Relaxed structures: AgZn2AlSe4

In AgZn2AlSe4, a fraction x of the Se atoms was replaced by S. Every composition used one cell of 8 atoms with 4 of these sites, and the atoms and the lattice relaxed.

AgZn2AlSe4 (I-42m), relaxed in optB86b-vdW (VASP):
{"group": "I-42m", "cell": {"a": 5.825, "c": 11.264}, "sites": [["Ag", "2a", 0, 0, 0], ["Al", "2b", 0, 0, 0.5], ["Se", "8i", 0.2346, 0.2346, 0.628], ["Zn", "4d", 0, 0.5, 0.25]]}

AgZn2AlSe4 (I-42m), relaxed in r2SCAN+D3(BJ) (our DFT code):
{"group": "I-42m", "cell": {"a": 5.78, "c": 11.144}, "sites": [["Ag", "2a", 0, 0, 0], ["Al", "2b", 0, 0, 0.5], ["Se", "8i", 0.2332, 0.2332, 0.6287], ["Zn", "4d", 0, 0.5, 0.25]]}

AgZn2AlSe4 (I-42m), relaxed in LDA (SIESTA):
{"group": "I-42m", "cell": {"a": 5.748, "c": 11.158}, "sites": [["Ag", "2a", 0, 0, 0], ["Al", "2b", 0, 0, 0.5], ["Se", "8i", 0.2364, 0.2364, 0.628], ["Zn", "4d", 0, 0.5, 0.25]]}

AgZn2AlSe3S (Cm), relaxed in PBEsol (our DFT code):
{"group": "Cm", "cell": {"a": 8.051, "b": 8.023, "c": 6.804, "beta": 125.62}, "sites": [["Ag", "2a", 0.0222, 0, 0.0135], ["Al", "2a", 0.4944, 0, 0.004], ["S", "2a", 0.3985, 0, 0.2594], ["Se", "2a", 0.3611, 0.5, 0.2523], ["Se", "4b", 0.3676, 0.2378, 0.7427], ["Zn", "4b", 0.4943, 0.2432, 0.4927]]}

AgZn2AlSe2S2 (Fmm2), relaxed in PBEsol (our DFT code):
{"group": "Fmm2", "cell": {"a": 7.91, "b": 7.961, "c": 10.928}, "sites": [["Ag", "4a", 0, 0, 0.9858], ["Al", "4a", 0, 0, 0.4962], ["S", "8c", 0, 0.2299, 0.3724], ["Se", "8d", 0.2392, 0, 0.6292], ["Zn", "8b", 0.25, 0.25, 0.2574]]}

AgZn2AlSe2S2 (Fmm2), relaxed in optB86b-vdW (VASP):
{"group": "Fmm2", "cell": {"a": 7.998, "b": 8.059, "c": 10.969}, "sites": [["Ag", "4a", 0, 0, 0.9851], ["Al", "4a", 0, 0, 0.4963], ["S", "8c", 0, 0.2277, 0.3729], ["Se", "8d", 0.238, 0, 0.6289], ["Zn", "8b", 0.25, 0.25, 0.2575]]}

AgZn2AlSe2S2 (Fmm2), relaxed in r2SCAN+D3(BJ) (our DFT code):
{"group": "Fmm2", "cell": {"a": 7.943, "b": 8.013, "c": 10.862}, "sites": [["Ag", "4a", 0, 0, 0.9853], ["Al", "4a", 0, 0, 0.4962], ["S", "8c", 0, 0.2267, 0.3723], ["Se", "8d", 0.2365, 0, 0.6297], ["Zn", "8b", 0.25, 0.25, 0.2573]]}

AgZn2AlSe2S2 (Fmm2), relaxed in LDA (SIESTA):
{"group": "Fmm2", "cell": {"a": 7.873, "b": 7.94, "c": 10.893}, "sites": [["Ag", "4a", 0, 0, 0.9823], ["Al", "4a", 0, 0, 0.497], ["S", "8c", 0, 0.2302, 0.3731], ["Se", "8d", 0.2408, 0, 0.6289], ["Zn", "8b", 0.25, 0.25, 0.2583]]}

AgZn2AlSeS3 (Cm), relaxed in PBEsol (our DFT code):
{"group": "Cm", "cell": {"a": 7.829, "b": 7.851, "c": 6.627, "beta": 125.6}, "sites": [["Ag", "2a", 0.0087, 0, 0.9857], ["Al", "2a", 0.4901, 0, 0.9961], ["S", "2a", 0.3967, 0, 0.2615], ["S", "4b", 0.3682, 0.2314, 0.7439], ["Se", "2a", 0.3645, 0.5, 0.2538], ["Zn", "4b", 0.0018, 0.2564, 0.5075]]}

AgZn2AlS4 (I-42m), relaxed in optB86b-vdW (VASP):
{"group": "I-42m", "cell": {"a": 5.538, "c": 10.666}, "sites": [["Ag", "2a", 0, 0, 0], ["Al", "2b", 0, 0, 0.5], ["S", "8i", 0.2306, 0.2306, 0.6283], ["Zn", "4d", 0, 0.5, 0.25]]}

AgZn2AlS4 (I-42m), relaxed in r2SCAN+D3(BJ) (our DFT code):
{"group": "I-42m", "cell": {"a": 5.509, "c": 10.575}, "sites": [["Ag", "2a", 0, 0, 0], ["Al", "2b", 0, 0, 0.5], ["S", "8i", 0.2296, 0.2296, 0.6289], ["Zn", "4d", 0, 0.5, 0.25]]}

AgZn2AlS4 (I-42m), relaxed in LDA (SIESTA):
{"group": "I-42m", "cell": {"a": 5.446, "c": 10.61}, "sites": [["Ag", "2a", 0, 0, 0], ["Al", "2b", 0, 0, 0.5], ["S", "8i", 0.2339, 0.2339, 0.6282], ["Zn", "4d", 0, 0.5, 0.25]]}
